Relaxed structures from a DFT study of adsorbed atomic C on the (0001) surface of Ru (P63/mmc); unreconstructed, on the vicinal (01-19) surface with terraces 10.5 Å wide on average, between A and B steps in turn, one C per 8.1 Å of step

They can include metastable forms, forms that only their symmetry keeps from distorting, and reference structures, such as a clean host or a free molecule. Many lattices were held, and may come from another functional.

A slab (1 C and 138 Ru atoms), relaxed in PBEsol with the first 69 atoms held:
139
Lattice="8.0601 0 0 4.0301 21.3647 0 0 0 24.2" pbc="T T F"
Ru 2.687 12.112 5.488
Ru 5.373 12.112 5.488
Ru 8.06 12.112 5.488
Ru 1.343 1.81 5.565
Ru 4.03 1.81 5.565
Ru 6.717 1.81 5.565
Ru 4.03 14.392 5.949
Ru 6.717 14.392 5.949
Ru 9.403 14.392 5.949
Ru 2.687 4.09 6.026
Ru 5.373 4.09 6.026
Ru 8.06 4.09 6.026
Ru 5.373 16.673 6.41
Ru 8.06 16.673 6.41
Ru 10.747 16.673 6.41
Ru 1.343 6.371 6.487
Ru 4.03 6.371 6.487
Ru 6.717 6.371 6.487
Ru 2.687 8.651 6.949
Ru 5.373 8.651 6.949
Ru 8.06 8.651 6.949
Ru 4.03 18.954 6.872
Ru 6.717 18.954 6.872
Ru 9.403 18.954 6.872
Ru 5.373 21.234 7.333
Ru 8.06 21.234 7.333
Ru 10.747 21.234 7.333
Ru 4.03 10.932 7.41
Ru 6.717 10.932 7.41
Ru 9.403 10.932 7.41
Ru 2.687 2.15 7.794
Ru 5.373 2.15 7.794
Ru 8.06 2.15 7.794
Ru 2.687 13.213 7.871
Ru 5.373 13.213 7.871
Ru 8.06 13.213 7.871
Ru 1.343 4.431 8.255
Ru 4.03 4.431 8.255
Ru 6.717 4.431 8.255
Ru 4.03 15.493 8.332
Ru 6.717 15.493 8.332
Ru 9.403 15.493 8.332
Ru 2.687 6.711 8.717
Ru 5.373 6.711 8.717
Ru 8.06 6.711 8.717
Ru 5.373 17.774 8.793
Ru 8.06 17.774 8.793
Ru 10.747 17.774 8.793
Ru 4.03 8.992 9.178
Ru 6.717 8.992 9.178
Ru 9.403 8.992 9.178
Ru 4.03 20.054 9.255
Ru 6.717 20.054 9.255
Ru 9.403 20.054 9.255
Ru 2.687 11.272 9.639
Ru 5.373 11.272 9.639
Ru 8.06 11.272 9.639
Ru 1.343 0.97 9.716
Ru 4.03 0.97 9.716
Ru 6.717 0.97 9.716
Ru 4.03 13.553 10.1
Ru 6.717 13.553 10.1
Ru 9.403 13.553 10.1
Ru 2.687 3.251 10.177
Ru 5.373 3.251 10.177
Ru 8.06 3.251 10.177
Ru 5.373 15.834 10.562
Ru 8.06 15.834 10.562
Ru 10.747 15.834 10.562
Ru 1.343 5.531 10.636
Ru 4.031 5.531 10.636
Ru 6.717 5.532 10.637
Ru 4.023 18.118 11.022
Ru 6.717 18.123 10.999
Ru 9.411 18.118 11.022
Ru 2.687 7.819 11.092
Ru 5.373 7.822 11.092
Ru 8.061 7.822 11.092
Ru 5.369 20.411 11.495
Ru 8.064 20.411 11.495
Ru 10.747 20.409 11.508
Ru 4.03 10.113 11.559
Ru 6.717 10.115 11.557
Ru 9.404 10.113 11.559
Ru 2.687 1.307 11.97
Ru 5.373 1.314 11.962
Ru 8.061 1.314 11.962
Ru 2.687 12.379 12.033
Ru 5.373 12.377 12.035
Ru 8.06 12.377 12.035
Ru 1.344 3.588 12.423
Ru 4.03 3.588 12.423
Ru 6.717 3.586 12.427
Ru 6.717 14.645 12.516
Ru 4.03 14.653 12.519
Ru 9.403 14.653 12.519
Ru 2.687 5.864 12.874
Ru 5.374 5.865 12.876
Ru 8.059 5.865 12.876
Ru 5.382 16.924 12.913
Ru 8.051 16.924 12.913
Ru 10.747 16.921 12.952
Ru 4.03 8.137 13.32
Ru 6.717 8.14 13.32
Ru 9.404 8.137 13.32
Ru 4.026 19.205 13.409
Ru 6.717 19.211 13.369
Ru 9.407 19.205 13.409
Ru 2.687 10.46 13.82
Ru 5.374 10.463 13.826
Ru 8.06 10.463 13.826
Ru 1.341 0.173 13.888
Ru 4.032 0.173 13.888
Ru 6.717 0.195 13.868
Ru 4.027 12.739 14.203
Ru 6.717 12.707 14.199
Ru 9.406 12.739 14.203
Ru 2.687 2.429 14.266
Ru 5.371 2.429 14.274
Ru 8.062 2.429 14.274
Ru 5.366 14.998 14.642
Ru 8.067 14.998 14.642
Ru 1.343 4.695 14.725
Ru 4.031 4.695 14.725
Ru 6.717 4.695 14.726
Ru 10.747 14.947 14.657
Ru 6.717 17.338 15.091
Ru 2.687 7.008 15.162
Ru 5.373 7.01 15.162
Ru 8.061 7.01 15.162
Ru 4.135 17.262 15.201
Ru 9.298 17.262 15.201
Ru 5.418 19.502 15.483
Ru 8.015 19.502 15.483
Ru 4.031 9.167 15.583
Ru 6.717 9.167 15.585
Ru 9.403 9.167 15.583
Ru 10.747 19.515 15.572
C 10.747 17.75 16.361

A slab (1 C and 138 Ru atoms), relaxed in PBEsol with the first 69 atoms held:
139
Lattice="8.0601 0 0 4.0301 21.3647 0 0 0 24.2" pbc="T T F"
Ru 2.687 12.112 5.488
Ru 5.373 12.112 5.488
Ru 8.06 12.112 5.488
Ru 1.343 1.81 5.565
Ru 4.03 1.81 5.565
Ru 6.717 1.81 5.565
Ru 4.03 14.392 5.949
Ru 6.717 14.392 5.949
Ru 9.403 14.392 5.949
Ru 2.687 4.09 6.026
Ru 5.373 4.09 6.026
Ru 8.06 4.09 6.026
Ru 5.373 16.673 6.41
Ru 8.06 16.673 6.41
Ru 10.747 16.673 6.41
Ru 1.343 6.371 6.487
Ru 4.03 6.371 6.487
Ru 6.717 6.371 6.487
Ru 2.687 8.651 6.949
Ru 5.373 8.651 6.949
Ru 8.06 8.651 6.949
Ru 4.03 18.954 6.872
Ru 6.717 18.954 6.872
Ru 9.403 18.954 6.872
Ru 5.373 21.234 7.333
Ru 8.06 21.234 7.333
Ru 10.747 21.234 7.333
Ru 4.03 10.932 7.41
Ru 6.717 10.932 7.41
Ru 9.403 10.932 7.41
Ru 2.687 2.15 7.794
Ru 5.373 2.15 7.794
Ru 8.06 2.15 7.794
Ru 2.687 13.213 7.871
Ru 5.373 13.213 7.871
Ru 8.06 13.213 7.871
Ru 1.343 4.431 8.255
Ru 4.03 4.431 8.255
Ru 6.717 4.431 8.255
Ru 4.03 15.493 8.332
Ru 6.717 15.493 8.332
Ru 9.403 15.493 8.332
Ru 2.687 6.711 8.717
Ru 5.373 6.711 8.717
Ru 8.06 6.711 8.717
Ru 5.373 17.774 8.793
Ru 8.06 17.774 8.793
Ru 10.747 17.774 8.793
Ru 4.03 8.992 9.178
Ru 6.717 8.992 9.178
Ru 9.403 8.992 9.178
Ru 4.03 20.054 9.255
Ru 6.717 20.054 9.255
Ru 9.403 20.054 9.255
Ru 2.687 11.272 9.639
Ru 5.373 11.272 9.639
Ru 8.06 11.272 9.639
Ru 1.343 0.97 9.716
Ru 4.03 0.97 9.716
Ru 6.717 0.97 9.716
Ru 4.03 13.553 10.1
Ru 6.717 13.553 10.1
Ru 9.403 13.553 10.1
Ru 2.687 3.251 10.177
Ru 5.373 3.251 10.177
Ru 8.06 3.251 10.177
Ru 5.373 15.834 10.562
Ru 8.06 15.834 10.562
Ru 10.747 15.834 10.562
Ru 1.345 5.532 10.636
Ru 4.03 5.531 10.636
Ru 6.715 5.532 10.636
Ru 4.03 18.124 11.011
Ru 6.717 18.124 11.01
Ru 9.403 18.124 11.01
Ru 2.691 7.819 11.093
Ru 5.369 7.819 11.093
Ru 8.06 7.822 11.1
Ru 6.726 10.116 11.548
Ru 9.395 10.116 11.548
Ru 5.372 20.413 11.495
Ru 8.06 20.417 11.494
Ru 10.748 20.413 11.495
Ru 4.03 10.111 11.555
Ru 2.686 1.311 11.965
Ru 5.374 1.311 11.965
Ru 8.06 1.314 11.965
Ru 2.691 12.397 12.041
Ru 5.369 12.397 12.041
Ru 8.06 12.374 12.047
Ru 1.344 3.587 12.425
Ru 4.03 3.584 12.424
Ru 6.716 3.587 12.425
Ru 4.03 14.679 12.469
Ru 6.71 14.66 12.512
Ru 9.41 14.66 12.512
Ru 2.686 5.862 12.876
Ru 5.374 5.862 12.876
Ru 8.06 5.851 12.867
Ru 5.378 16.932 12.945
Ru 8.06 16.938 12.942
Ru 10.743 16.932 12.945
Ru 4.03 8.14 13.342
Ru 6.712 8.144 13.324
Ru 9.409 8.144 13.324
Ru 4.03 19.216 13.398
Ru 6.718 19.218 13.4
Ru 9.402 19.218 13.4
Ru 2.658 10.448 13.809
Ru 5.402 10.448 13.809
Ru 8.06 10.452 13.833
Ru 1.344 0.165 13.882
Ru 4.03 0.162 13.878
Ru 6.716 0.165 13.882
Ru 6.754 12.765 14.212
Ru 9.367 12.765 14.212
Ru 2.682 2.426 14.271
Ru 5.378 2.426 14.271
Ru 8.06 2.425 14.272
Ru 4.03 12.734 14.311
Ru 5.375 14.997 14.643
Ru 8.06 15.003 14.645
Ru 10.745 14.997 14.643
Ru 1.344 4.687 14.724
Ru 4.03 4.696 14.725
Ru 6.716 4.687 14.724
Ru 4.03 17.314 15.096
Ru 6.715 17.316 15.099
Ru 9.405 17.316 15.099
Ru 2.68 6.979 15.163
Ru 5.38 6.979 15.163
Ru 8.06 7.01 15.163
C 4.03 11.066 15.292
Ru 5.372 19.468 15.501
Ru 8.06 19.472 15.504
Ru 10.748 19.468 15.501
Ru 6.754 9.133 15.605
Ru 9.366 9.133 15.605
Ru 4.03 9.168 15.671

A slab (1 C and 138 Ru atoms), relaxed in PBEsol with the first 69 atoms held:
139
Lattice="8.0601 0 0 4.0301 21.3647 0 0 0 24.2" pbc="T T F"
Ru 2.687 12.112 5.488
Ru 5.373 12.112 5.488
Ru 8.06 12.112 5.488
Ru 1.343 1.81 5.565
Ru 4.03 1.81 5.565
Ru 6.717 1.81 5.565
Ru 4.03 14.392 5.949
Ru 6.717 14.392 5.949
Ru 9.403 14.392 5.949
Ru 2.687 4.09 6.026
Ru 5.373 4.09 6.026
Ru 8.06 4.09 6.026
Ru 5.373 16.673 6.41
Ru 8.06 16.673 6.41
Ru 10.747 16.673 6.41
Ru 1.343 6.371 6.487
Ru 4.03 6.371 6.487
Ru 6.717 6.371 6.487
Ru 2.687 8.651 6.949
Ru 5.373 8.651 6.949
Ru 8.06 8.651 6.949
Ru 4.03 18.954 6.872
Ru 6.717 18.954 6.872
Ru 9.403 18.954 6.872
Ru 5.373 21.234 7.333
Ru 8.06 21.234 7.333
Ru 10.747 21.234 7.333
Ru 4.03 10.932 7.41
Ru 6.717 10.932 7.41
Ru 9.403 10.932 7.41
Ru 2.687 2.15 7.794
Ru 5.373 2.15 7.794
Ru 8.06 2.15 7.794
Ru 2.687 13.213 7.871
Ru 5.373 13.213 7.871
Ru 8.06 13.213 7.871
Ru 1.343 4.431 8.255
Ru 4.03 4.431 8.255
Ru 6.717 4.431 8.255
Ru 4.03 15.493 8.332
Ru 6.717 15.493 8.332
Ru 9.403 15.493 8.332
Ru 2.687 6.711 8.717
Ru 5.373 6.711 8.717
Ru 8.06 6.711 8.717
Ru 5.373 17.774 8.793
Ru 8.06 17.774 8.793
Ru 10.747 17.774 8.793
Ru 4.03 8.992 9.178
Ru 6.717 8.992 9.178
Ru 9.403 8.992 9.178
Ru 4.03 20.054 9.255
Ru 6.717 20.054 9.255
Ru 9.403 20.054 9.255
Ru 2.687 11.272 9.639
Ru 5.373 11.272 9.639
Ru 8.06 11.272 9.639
Ru 1.343 0.97 9.716
Ru 4.03 0.97 9.716
Ru 6.717 0.97 9.716
Ru 4.03 13.553 10.1
Ru 6.717 13.553 10.1
Ru 9.403 13.553 10.1
Ru 2.687 3.251 10.177
Ru 5.373 3.251 10.177
Ru 8.06 3.251 10.177
Ru 5.373 15.834 10.562
Ru 8.06 15.834 10.562
Ru 10.747 15.834 10.562
Ru 1.343 5.533 10.637
Ru 4.03 5.533 10.637
Ru 6.717 5.534 10.636
Ru 4.03 18.121 11.011
Ru 6.717 18.125 11.017
Ru 9.403 18.121 11.011
Ru 2.687 7.821 11.093
Ru 5.373 7.825 11.092
Ru 8.061 7.825 11.092
Ru 5.374 20.418 11.495
Ru 8.059 20.418 11.495
Ru 10.747 20.413 11.485
Ru 4.029 10.115 11.557
Ru 6.717 10.115 11.557
Ru 9.404 10.115 11.557
Ru 5.38 1.328 11.948
Ru 8.054 1.328 11.948
Ru 2.687 1.328 11.966
Ru 2.687 12.383 12.035
Ru 5.372 12.379 12.034
Ru 8.062 12.379 12.034
Ru 1.342 3.592 12.429
Ru 4.032 3.592 12.429
Ru 6.717 3.598 12.431
Ru 4.029 14.65 12.506
Ru 9.404 14.65 12.506
Ru 6.717 14.653 12.507
Ru 2.687 5.872 12.876
Ru 5.375 5.874 12.876
Ru 8.059 5.874 12.876
Ru 5.377 16.925 12.949
Ru 8.057 16.925 12.949
Ru 10.747 16.921 12.931
Ru 4.031 8.144 13.323
Ru 6.717 8.145 13.32
Ru 9.403 8.144 13.323
Ru 4.027 19.213 13.4
Ru 6.717 19.195 13.4
Ru 9.406 19.213 13.4
Ru 2.687 10.471 13.823
Ru 5.371 10.468 13.82
Ru 8.063 10.468 13.82
Ru 6.717 0.149 13.853
Ru 1.32 0.186 13.936
Ru 4.053 0.186 13.936
Ru 4.034 12.729 14.204
Ru 6.717 12.739 14.199
Ru 9.4 12.729 14.204
Ru 5.377 2.447 14.267
Ru 8.057 2.447 14.267
Ru 2.687 2.477 14.283
Ru 5.38 14.986 14.647
Ru 8.054 14.986 14.647
Ru 10.747 14.998 14.648
Ru 1.341 4.702 14.726
Ru 4.033 4.702 14.726
Ru 6.717 4.705 14.73
Ru 4.011 17.262 15.087
Ru 6.717 17.269 15.109
Ru 9.423 17.262 15.087
Ru 2.687 7.019 15.163
Ru 5.373 7.022 15.166
Ru 8.06 7.022 15.166
C 6.717 20.83 15.242
Ru 10.747 19.445 15.497
Ru 4.031 9.177 15.585
Ru 6.717 9.178 15.581
Ru 9.403 9.177 15.585
Ru 5.331 19.427 15.58
Ru 8.103 19.427 15.58

A slab (1 C and 138 Ru atoms), relaxed in PBEsol with the first 69 atoms held:
139
Lattice="8.0601 0 0 4.0301 21.3647 0 0 0 24.2" pbc="T T F"
Ru 2.687 12.112 5.488
Ru 5.373 12.112 5.488
Ru 8.06 12.112 5.488
Ru 1.343 1.81 5.565
Ru 4.03 1.81 5.565
Ru 6.717 1.81 5.565
Ru 4.03 14.392 5.949
Ru 6.717 14.392 5.949
Ru 9.403 14.392 5.949
Ru 2.687 4.09 6.026
Ru 5.373 4.09 6.026
Ru 8.06 4.09 6.026
Ru 5.373 16.673 6.41
Ru 8.06 16.673 6.41
Ru 10.747 16.673 6.41
Ru 1.343 6.371 6.487
Ru 4.03 6.371 6.487
Ru 6.717 6.371 6.487
Ru 2.687 8.651 6.949
Ru 5.373 8.651 6.949
Ru 8.06 8.651 6.949
Ru 4.03 18.954 6.872
Ru 6.717 18.954 6.872
Ru 9.403 18.954 6.872
Ru 5.373 21.234 7.333
Ru 8.06 21.234 7.333
Ru 10.747 21.234 7.333
Ru 4.03 10.932 7.41
Ru 6.717 10.932 7.41
Ru 9.403 10.932 7.41
Ru 2.687 2.15 7.794
Ru 5.373 2.15 7.794
Ru 8.06 2.15 7.794
Ru 2.687 13.213 7.871
Ru 5.373 13.213 7.871
Ru 8.06 13.213 7.871
Ru 1.343 4.431 8.255
Ru 4.03 4.431 8.255
Ru 6.717 4.431 8.255
Ru 4.03 15.493 8.332
Ru 6.717 15.493 8.332
Ru 9.403 15.493 8.332
Ru 2.687 6.711 8.717
Ru 5.373 6.711 8.717
Ru 8.06 6.711 8.717
Ru 5.373 17.774 8.793
Ru 8.06 17.774 8.793
Ru 10.747 17.774 8.793
Ru 4.03 8.992 9.178
Ru 6.717 8.992 9.178
Ru 9.403 8.992 9.178
Ru 4.03 20.054 9.255
Ru 6.717 20.054 9.255
Ru 9.403 20.054 9.255
Ru 2.687 11.272 9.639
Ru 5.373 11.272 9.639
Ru 8.06 11.272 9.639
Ru 1.343 0.97 9.716
Ru 4.03 0.97 9.716
Ru 6.717 0.97 9.716
Ru 4.03 13.553 10.1
Ru 6.717 13.553 10.1
Ru 9.403 13.553 10.1
Ru 2.687 3.251 10.177
Ru 5.373 3.251 10.177
Ru 8.06 3.251 10.177
Ru 5.373 15.834 10.562
Ru 8.06 15.834 10.562
Ru 10.747 15.834 10.562
Ru 1.345 5.53 10.631
Ru 4.028 5.53 10.631
Ru 6.717 5.528 10.636
Ru 4.03 18.12 11.009
Ru 6.717 18.122 11.008
Ru 9.404 18.12 11.009
Ru 2.687 7.821 11.106
Ru 5.369 7.824 11.097
Ru 8.065 7.824 11.097
Ru 5.375 20.413 11.494
Ru 8.059 20.413 11.494
Ru 10.747 20.41 11.493
Ru 4.029 10.111 11.573
Ru 6.717 10.114 11.554
Ru 9.405 10.111 11.573
Ru 2.687 1.31 11.965
Ru 5.372 1.308 11.964
Ru 8.061 1.308 11.964
Ru 2.687 12.383 12.04
Ru 5.371 12.388 12.033
Ru 8.063 12.388 12.033
Ru 1.343 3.585 12.429
Ru 4.03 3.585 12.429
Ru 6.717 3.576 12.423
Ru 4.03 14.653 12.514
Ru 6.717 14.661 12.508
Ru 9.403 14.653 12.514
Ru 2.687 5.867 12.863
Ru 5.373 5.858 12.868
Ru 8.061 5.858 12.868
Ru 5.373 16.931 12.941
Ru 8.061 16.931 12.941
Ru 10.747 16.93 12.944
Ru 4.028 8.134 13.329
Ru 6.717 8.137 13.306
Ru 9.406 8.134 13.329
Ru 4.032 19.212 13.396
Ru 6.717 19.212 13.398
Ru 9.402 19.212 13.396
Ru 2.687 10.461 13.804
Ru 5.386 10.492 13.798
Ru 8.047 10.492 13.798
Ru 1.343 0.16 13.879
Ru 4.03 0.16 13.879
Ru 6.717 0.162 13.883
Ru 4.031 12.74 14.203
Ru 9.402 12.74 14.203
Ru 6.717 12.756 14.201
Ru 2.687 2.422 14.27
Ru 5.375 2.409 14.27
Ru 8.059 2.409 14.27
Ru 5.374 14.999 14.648
Ru 8.06 14.999 14.648
Ru 1.338 4.698 14.726
Ru 4.035 4.698 14.726
Ru 6.717 4.682 14.715
Ru 10.747 15.004 14.651
Ru 4.03 17.31 15.098
Ru 6.717 17.307 15.096
Ru 9.404 17.31 15.098
Ru 5.407 6.968 15.152
Ru 8.026 6.968 15.152
Ru 2.687 6.916 15.261
Ru 5.373 19.465 15.499
Ru 8.06 19.465 15.499
Ru 10.747 19.465 15.498
Ru 4.142 9.17 15.641
Ru 6.717 9.157 15.564
Ru 9.291 9.17 15.641
C 2.687 8.429 16.595

A slab (1 C and 138 Ru atoms), relaxed in PBEsol with the first 69 atoms held:
139
Lattice="8.0601 0 0 4.0301 21.3647 0 0 0 24.2" pbc="T T F"
Ru 2.687 12.112 5.488
Ru 5.373 12.112 5.488
Ru 8.06 12.112 5.488
Ru 1.343 1.81 5.565
Ru 4.03 1.81 5.565
Ru 6.717 1.81 5.565
Ru 4.03 14.392 5.949
Ru 6.717 14.392 5.949
Ru 9.403 14.392 5.949
Ru 2.687 4.09 6.026
Ru 5.373 4.09 6.026
Ru 8.06 4.09 6.026
Ru 5.373 16.673 6.41
Ru 8.06 16.673 6.41
Ru 10.747 16.673 6.41
Ru 1.343 6.371 6.487
Ru 4.03 6.371 6.487
Ru 6.717 6.371 6.487
Ru 2.687 8.651 6.949
Ru 5.373 8.651 6.949
Ru 8.06 8.651 6.949
Ru 4.03 18.954 6.872
Ru 6.717 18.954 6.872
Ru 9.403 18.954 6.872
Ru 5.373 21.234 7.333
Ru 8.06 21.234 7.333
Ru 10.747 21.234 7.333
Ru 4.03 10.932 7.41
Ru 6.717 10.932 7.41
Ru 9.403 10.932 7.41
Ru 2.687 2.15 7.794
Ru 5.373 2.15 7.794
Ru 8.06 2.15 7.794
Ru 2.687 13.213 7.871
Ru 5.373 13.213 7.871
Ru 8.06 13.213 7.871
Ru 1.343 4.431 8.255
Ru 4.03 4.431 8.255
Ru 6.717 4.431 8.255
Ru 4.03 15.493 8.332
Ru 6.717 15.493 8.332
Ru 9.403 15.493 8.332
Ru 2.687 6.711 8.717
Ru 5.373 6.711 8.717
Ru 8.06 6.711 8.717
Ru 5.373 17.774 8.793
Ru 8.06 17.774 8.793
Ru 10.747 17.774 8.793
Ru 4.03 8.992 9.178
Ru 6.717 8.992 9.178
Ru 9.403 8.992 9.178
Ru 4.03 20.054 9.255
Ru 6.717 20.054 9.255
Ru 9.403 20.054 9.255
Ru 2.687 11.272 9.639
Ru 5.373 11.272 9.639
Ru 8.06 11.272 9.639
Ru 1.343 0.97 9.716
Ru 4.03 0.97 9.716
Ru 6.717 0.97 9.716
Ru 4.03 13.553 10.1
Ru 6.717 13.553 10.1
Ru 9.403 13.553 10.1
Ru 2.687 3.251 10.177
Ru 5.373 3.251 10.177
Ru 8.06 3.251 10.177
Ru 5.373 15.834 10.562
Ru 8.06 15.834 10.562
Ru 10.747 15.834 10.562
Ru 1.343 5.53 10.637
Ru 4.03 5.531 10.636
Ru 6.717 5.531 10.636
Ru 4.024 18.118 10.992
Ru 6.723 18.118 10.992
Ru 9.403 18.121 11.012
Ru 2.685 7.82 11.093
Ru 5.373 7.822 11.091
Ru 8.061 7.82 11.093
Ru 5.373 20.409 11.504
Ru 8.059 20.408 11.504
Ru 10.748 20.408 11.504
Ru 4.029 10.11 11.556
Ru 6.718 10.11 11.556
Ru 9.403 10.113 11.558
Ru 5.373 1.32 11.939
Ru 2.687 1.307 11.968
Ru 8.06 1.307 11.968
Ru 2.686 12.377 12.036
Ru 5.373 12.375 12.036
Ru 8.061 12.377 12.036
Ru 1.343 3.587 12.426
Ru 4.029 3.584 12.424
Ru 6.718 3.584 12.424
Ru 4.028 14.645 12.507
Ru 6.719 14.645 12.507
Ru 9.403 14.655 12.507
Ru 2.686 5.861 12.877
Ru 5.373 5.864 12.876
Ru 8.061 5.861 12.877
Ru 5.373 16.924 12.942
Ru 8.064 16.924 12.954
Ru 10.743 16.924 12.954
Ru 4.031 8.135 13.32
Ru 6.716 8.135 13.32
Ru 9.403 8.137 13.323
Ru 4.045 19.203 13.385
Ru 6.702 19.203 13.385
Ru 9.403 19.214 13.405
Ru 2.684 10.464 13.824
Ru 5.373 10.463 13.822
Ru 8.063 10.464 13.824
Ru 1.343 0.148 13.886
Ru 4.032 0.187 13.886
Ru 6.714 0.187 13.886
Ru 4.033 12.708 14.197
Ru 6.713 12.708 14.197
Ru 9.403 12.728 14.201
Ru 2.688 2.43 14.271
Ru 5.373 2.423 14.272
Ru 8.059 2.43 14.271
Ru 5.373 15 14.642
Ru 1.343 4.694 14.728
Ru 4.03 4.691 14.724
Ru 6.717 4.691 14.724
Ru 8.055 15.001 14.657
Ru 10.752 15.001 14.657
Ru 4.075 17.244 15.079
Ru 6.672 17.244 15.079
Ru 9.403 17.189 15.134
Ru 2.687 7.008 15.163
Ru 5.373 7.008 15.162
Ru 8.06 7.008 15.163
Ru 5.373 19.376 15.523
Ru 7.943 19.654 15.539
Ru 10.863 19.654 15.539
Ru 4.03 9.166 15.581
Ru 6.717 9.166 15.581
Ru 9.403 9.167 15.586
C 9.403 18.703 16.324

A slab (1 C and 138 Ru atoms), relaxed in PBEsol with the first 69 atoms held:
139
Lattice="8.0601 0 0 4.0301 21.3647 0 0 0 24.2" pbc="T T F"
Ru 2.687 12.112 5.488
Ru 5.373 12.112 5.488
Ru 8.06 12.112 5.488
Ru 1.343 1.81 5.565
Ru 4.03 1.81 5.565
Ru 6.717 1.81 5.565
Ru 4.03 14.392 5.949
Ru 6.717 14.392 5.949
Ru 9.403 14.392 5.949
Ru 2.687 4.09 6.026
Ru 5.373 4.09 6.026
Ru 8.06 4.09 6.026
Ru 5.373 16.673 6.41
Ru 8.06 16.673 6.41
Ru 10.747 16.673 6.41
Ru 1.343 6.371 6.487
Ru 4.03 6.371 6.487
Ru 6.717 6.371 6.487
Ru 2.687 8.651 6.949
Ru 5.373 8.651 6.949
Ru 8.06 8.651 6.949
Ru 4.03 18.954 6.872
Ru 6.717 18.954 6.872
Ru 9.403 18.954 6.872
Ru 5.373 21.234 7.333
Ru 8.06 21.234 7.333
Ru 10.747 21.234 7.333
Ru 4.03 10.932 7.41
Ru 6.717 10.932 7.41
Ru 9.403 10.932 7.41
Ru 2.687 2.15 7.794
Ru 5.373 2.15 7.794
Ru 8.06 2.15 7.794
Ru 2.687 13.213 7.871
Ru 5.373 13.213 7.871
Ru 8.06 13.213 7.871
Ru 1.343 4.431 8.255
Ru 4.03 4.431 8.255
Ru 6.717 4.431 8.255
Ru 4.03 15.493 8.332
Ru 6.717 15.493 8.332
Ru 9.403 15.493 8.332
Ru 2.687 6.711 8.717
Ru 5.373 6.711 8.717
Ru 8.06 6.711 8.717
Ru 5.373 17.774 8.793
Ru 8.06 17.774 8.793
Ru 10.747 17.774 8.793
Ru 4.03 8.992 9.178
Ru 6.717 8.992 9.178
Ru 9.403 8.992 9.178
Ru 4.03 20.054 9.255
Ru 6.717 20.054 9.255
Ru 9.403 20.054 9.255
Ru 2.687 11.272 9.639
Ru 5.373 11.272 9.639
Ru 8.06 11.272 9.639
Ru 1.343 0.97 9.716
Ru 4.03 0.97 9.716
Ru 6.717 0.97 9.716
Ru 4.03 13.553 10.1
Ru 6.717 13.553 10.1
Ru 9.403 13.553 10.1
Ru 2.687 3.251 10.177
Ru 5.373 3.251 10.177
Ru 8.06 3.251 10.177
Ru 5.373 15.834 10.562
Ru 8.06 15.834 10.562
Ru 10.747 15.834 10.562
Ru 1.344 5.532 10.637
Ru 4.03 5.532 10.637
Ru 6.717 5.532 10.637
Ru 4.03 18.116 11.007
Ru 6.717 18.122 11.017
Ru 9.404 18.116 11.007
Ru 2.687 7.82 11.093
Ru 5.373 7.823 11.092
Ru 8.061 7.823 11.092
Ru 5.379 20.421 11.485
Ru 8.055 20.421 11.485
Ru 10.747 20.411 11.512
Ru 4.029 10.115 11.558
Ru 6.717 10.115 11.558
Ru 9.404 10.115 11.558
Ru 2.687 1.307 11.975
Ru 5.373 1.32 11.959
Ru 8.061 1.32 11.959
Ru 2.687 12.381 12.035
Ru 5.372 12.38 12.036
Ru 8.061 12.38 12.036
Ru 1.343 3.587 12.426
Ru 4.031 3.587 12.426
Ru 6.717 3.587 12.426
Ru 4.032 14.653 12.512
Ru 6.717 14.657 12.512
Ru 9.402 14.653 12.512
Ru 2.687 5.865 12.873
Ru 5.374 5.867 12.875
Ru 8.06 5.867 12.875
Ru 10.747 16.941 12.945
Ru 5.37 16.92 12.954
Ru 8.064 16.92 12.954
Ru 4.031 8.14 13.32
Ru 6.717 8.141 13.319
Ru 9.402 8.14 13.32
Ru 4.046 19.233 13.371
Ru 6.717 19.222 13.413
Ru 9.388 19.233 13.371
Ru 2.687 10.465 13.822
Ru 5.371 10.467 13.825
Ru 8.063 10.467 13.825
Ru 1.337 0.151 13.873
Ru 4.037 0.151 13.873
Ru 6.717 0.159 13.859
Ru 4.032 12.735 14.202
Ru 6.717 12.731 14.202
Ru 9.402 12.735 14.202
Ru 2.687 2.436 14.271
Ru 5.37 2.432 14.272
Ru 8.063 2.432 14.272
Ru 1.342 4.693 14.725
Ru 4.032 4.693 14.725
Ru 6.717 4.69 14.725
Ru 5.367 14.993 14.651
Ru 8.066 14.993 14.651
Ru 10.747 15.005 14.651
Ru 4.042 17.273 15.096
Ru 6.717 17.316 15.093
Ru 9.391 17.273 15.096
Ru 2.687 7.01 15.161
Ru 5.373 7.013 15.161
Ru 8.06 7.013 15.161
Ru 5.394 19.452 15.521
Ru 8.04 19.452 15.521
Ru 4.03 9.168 15.584
Ru 6.717 9.171 15.582
Ru 9.403 9.168 15.584
Ru 10.747 19.487 15.635
C 10.747 20.056 17.227
